Relaxed crystal structures

Co2MoGa (Fm-3m), relaxed in r2SCAN:
{"group": "Fm-3m", "cell": {"a": 5.858}, "sites": [["Co", "8c", 0.25, 0.25, 0.25], ["Mo", "4a", 0, 0, 0], ["Ga", "4b", 0.5, 0.5, 0.5]]}
